Relaxed surfaces of BiSbSiO6 (P312)

Miller indices refer to the conventional cell with roughly a = 5.0 Å, c = 5.2 Å. A slab's termination, or an adsorbate's site, needn't be the most stable one. Unless it was free, the lattice is the bulk crystal's, which may come from another functional.

A (0001) slab (6 Bi, 36 O, 6 Sb and 6 Si atoms), relaxed in r2SCAN:
54
Lattice="5.0244 0 0 0 8.7026 0 0 0 29.4753" pbc="T T F"
Bi 0.011 8.687 7.618
O 3.991 1.495 8.642
O 1.619 2.516 8.626
O 1.829 0.05 8.663
O 4.411 4.541 8.745
O 1.423 6.015 8.726
O 4.177 7.134 8.728
Sb 0.019 2.968 9.631
Si 2.443 1.481 9.744
Si 0.049 5.761 9.761
Sb 2.481 7.191 9.795
O 3.083 0.127 10.702
O 3.361 2.657 10.664
O 0.988 1.59 10.76
O 0.677 4.442 10.818
O 3.594 5.946 10.791
O 0.837 7.025 10.863
Bi 0.005 0.039 12.248
Bi 2.511 4.301 12.225
O 1.877 0.1 13.66
O 3.946 1.62 13.687
O 1.626 2.655 13.704
O 4.407 4.479 13.748
O 1.509 5.888 13.72
O 4.22 7.022 13.704
Si 2.488 1.452 14.728
Si 0.024 5.804 14.747
Sb 2.539 7.252 14.712
Sb 4.997 2.901 14.763
O 3.129 0.127 15.728
O 1.003 1.537 15.755
O 3.317 2.671 15.771
O 0.636 4.451 15.815
O 3.591 5.972 15.788
O 0.886 7.007 15.771
Bi 2.508 4.39 17.228
Bi 0.001 8.653 17.25
O 1.675 2.673 18.613
O 1.835 0.091 18.657
O 3.943 1.594 18.684
O 1.524 5.942 18.715
O 4.454 4.478 18.773
O 4.175 7.008 18.811
Si 2.463 1.41 19.714
Sb 0.031 2.84 19.68
Si 0.069 5.833 19.731
Sb 2.493 7.319 19.845
O 3.126 0.189 20.73
O 1.09 1.663 20.749
O 3.36 2.783 20.747
O 0.683 4.401 20.812
O 3.546 5.846 20.833
O 0.893 6.867 20.85
Bi 2.501 4.336 21.857

A (0001) slab (3 Bi, 18 O, 3 Sb and 3 Si atoms), relaxed in r2SCAN with the first 9 atoms held:
27
Lattice="5.0244 0 0 -2.5122 4.3513 0 0 0 28.0065" pbc="T T F"
Bi 0 0 12.235
O 1.886 0.113 13.704
O 3.984 1.577 13.704
O 1.667 2.662 13.704
Si 2.512 1.45 14.738
Sb 0 2.901 14.738
O 3.139 0.113 15.771
O 1.04 1.577 15.771
O 3.358 2.662 15.771
Bi 0 0 7.159
O 1.812 0.119 8.562
O 4.015 1.509 8.562
O 1.71 2.723 8.562
Sb 0 2.901 9.604
Si 2.512 1.45 9.653
O 3.112 0.11 10.614
O 1.051 1.602 10.614
O 3.374 2.64 10.614
Bi 0 0 17.437
O 1.895 0.075 18.534
O 4.013 1.603 18.534
O 1.63 2.673 18.534
Si 2.512 1.45 19.688
Sb 0 2.901 19.777
O 3.183 0.153 20.557
O 1.054 1.518 20.557
O 3.3 2.68 20.557

A (10-11) slab (4 Bi, 24 O, 4 Sb and 4 Si atoms), relaxed in r2SCAN with the first 15 atoms held:
36
Lattice="5.0244 0 0 2.5122 6.6321 0 0 0 26.4904" pbc="T T F"
Sb 2.512 4.714 11.015
O 1.472 3.065 11.336
Bi 2.512 0.922 11.562
O 5.87 5.338 11.874
Si 5.024 3.763 12.11
O 4.398 2.105 12.441
O 3.553 4.626 12.693
O 1.667 0.922 13.801
O 5.651 3.665 13.798
Sb 5.024 1.859 14.299
O 3.984 0.21 14.62
Bi 2.512 4.7 14.846
O 3.358 2.483 15.158
Si 2.512 0.908 15.394
O 4.398 5.882 15.725
O 4.099 0.008 7.278
O 3.061 2.764 7.394
Sb 2.56 0.998 7.886
O 3.964 5.97 7.99
Bi 4.875 3.749 8.322
O 0.79 1.578 8.554
Si 7.51 6.577 8.787
O 1.882 4.934 9.16
O 3.572 0.834 9.528
O 4.187 3.763 10.438
O 3.187 6.489 10.46
O 1.019 1.798 16.005
O 6.69 4.661 16.871
O 3.125 0.817 17.061
Sb 5.057 5.658 17.612
O 4.094 3.885 17.751
Bi 5.3 2.022 18.154
Si 2.458 4.537 18.391
O 3.38 6.026 18.522
O 2.027 3.013 18.893
O 6.173 5.375 19.144

A (11-22) slab (6 Bi, 36 O, 6 Sb and 6 Si atoms), relaxed in r2SCAN:
54
Lattice="7.092 0 0 0 8.7026 0 0 0 23.9053" pbc="T T F"
O 3.997 8.533 6.912
O 4.992 6.2 7.326
O 2.086 2.886 7.368
O 2.28 6.213 7.409
O 4.974 2.464 7.523
Si 3.608 7.086 7.643
Bi 7.032 0.017 7.748
Sb 3.301 1.485 7.737
O 1.915 0.225 8.272
Bi 1.884 4.523 8.848
O 6.529 4.153 8.856
O 6.651 1.561 9.165
Si 5.33 2.827 9.196
Sb 5.424 5.739 9.18
O 6.834 7.18 9.248
O 3.918 7.127 9.313
O 4.167 4.22 9.414
O 3.98 1.627 9.553
O 1.364 6.092 10.888
O 1.179 8.576 10.904
O 1.531 2.701 11.029
O 5.68 2.79 10.962
Sb 0.03 1.446 11.131
O 5.812 6 11.097
Si 0.023 7.253 11.152
Bi 3.515 8.686 11.157
O 5.919 8.576 11.353
O 2.98 4.225 12.552
Bi 5.384 4.335 12.749
O 3.087 1.649 12.808
Si 1.784 2.902 12.754
Sb 1.778 5.798 12.775
O 0.276 7.052 12.876
O 3.219 7.142 12.943
O 0.443 1.74 13.018
O 0.628 4.224 13.002
O 4.919 5.978 14.352
O 4.732 8.571 14.491
O 4.981 2.776 14.592
Sb 3.475 1.388 14.725
O 2.065 2.829 14.658
O 2.248 5.913 14.74
Si 3.57 7.179 14.709
O 2.37 8.504 15.049
Bi 7.015 0.172 15.057
O 6.984 4.577 15.634
Bi 1.868 4.368 16.157
Sb 5.598 5.836 16.168
Si 5.292 2.735 16.262
O 3.925 6.816 16.383
O 6.619 1.862 16.497
O 6.813 7.237 16.538
O 3.907 1.849 16.579
O 4.902 4.181 16.993

A (20-21) slab (6 Bi, 36 O, 6 Sb and 6 Si atoms), relaxed in r2SCAN with the first 19 atoms held:
54
Lattice="5.0244 0 0 2.5122 10.915 0 0 0 27.0843" pbc="T T F"
Si 2.512 3.994 11.577
Bi 5.024 1.121 11.909
O 6.065 4.993 11.873
O 6.691 8.119 12.049
Sb 5.024 9.163 12.242
O 1.886 2.513 12.392
O 3.358 10.015 12.873
O 3.984 7.687 13.044
O 3.139 4.409 13.216
Si 2.512 8.584 13.572
Bi 5.024 5.711 13.905
O 6.065 9.583 13.868
O 4.179 1.794 14.044
Sb 2.512 2.838 14.237
O 1.886 7.103 14.387
O 5.87 3.691 14.868
O 1.472 1.362 15.039
O 3.139 8.999 15.211
Si 5.024 2.26 15.567
O 4.722 1.46 7.086
Bi 2.906 2.697 8.036
O 4.189 10.162 8.061
Sb 5.01 0.11 8.364
O 4.395 4.034 8.454
O 6.44 9.553 9.006
O 3.373 0.991 9.226
O 5.654 6.306 9.465
Si 4.982 10.393 9.633
O 1.014 0.525 9.983
O 1.74 3.56 10.012
Bi 2.39 7.314 10.032
Sb 5.059 4.616 10.181
O 4.39 8.928 10.4
O 3.347 5.459 10.879
O 4.03 3.16 11.105
O 5.657 10.749 11.308
Bi 5.017 10.286 15.805
O 3.544 3.289 15.898
O 4.048 6.272 15.894
Sb 2.451 7.474 16.257
O 4.36 0.779 16.441
O 1.424 5.921 16.915
O 5.776 8.195 16.921
O 0.666 2.658 17.199
Si 4.873 6.679 17.336
Bi 2.773 4.25 17.806
O 3.567 7.721 17.799
O 1.688 0.084 17.894
Sb 5.063 1.153 18.269
O 4.492 5.409 18.338
O 3.428 2.187 18.794
Si 2.553 0.802 19.132
O 6.391 10.779 19.266
O 1.224 1.358 19.892

A (2-1-12) slab (6 Bi, 36 O, 6 Sb and 6 Si atoms), relaxed in r2SCAN:
54
Lattice="7.092 0 0 0 8.7026 0 0 0 25.6741" pbc="T T F"
O 6.923 8.574 7.411
O 1.887 1.636 8.23
O 1.689 7.064 8.234
Bi 3.167 8.597 8.477
Sb 0.009 1.389 8.569
O 5.491 7.049 8.629
Si 0.114 7.376 8.682
O 5.19 1.694 8.846
O 4.884 4.236 8.982
O 7.048 2.898 9.812
O 0.152 6.015 9.863
O 0.278 8.63 9.851
Si 5.233 2.952 10.084
Sb 5.275 5.769 10.078
Bi 1.781 4.408 10.224
O 3.492 2.767 10.492
O 3.355 6.049 10.612
O 3.238 8.591 10.774
O 5.567 4.243 11.298
O 5.427 1.713 11.505
O 5.25 7.103 11.603
Sb 3.524 1.473 11.947
Si 3.519 7.216 11.946
Bi 6.966 0.003 12.115
O 1.762 7.156 12.273
O 1.607 1.673 12.403
O 1.444 4.262 12.496
O 3.813 8.614 13.178
O 3.65 6.024 13.271
O 3.495 2.805 13.401
Bi 5.383 4.354 13.559
Si 1.738 2.865 13.728
Sb 1.733 5.824 13.727
O 0.007 2.752 14.072
O 6.923 6.065 14.17
O 6.782 8.594 14.376
O 2.02 4.24 14.9
O 1.902 1.698 15.062
O 1.766 7.118 15.182
Bi 3.477 0.057 15.45
Sb 7.074 1.417 15.596
Si 0.024 7.303 15.59
O 5.106 1.664 15.811
O 4.979 4.279 15.823
O 5.301 7.25 15.862
O 0.373 8.587 16.692
O 0.067 6.045 16.828
O 6.859 2.698 17.045
Si 5.144 3.025 16.992
Sb 5.248 5.741 17.105
Bi 2.09 4.246 17.197
O 3.569 2.712 17.44
O 3.37 5.987 17.444
O 5.426 4.223 18.264
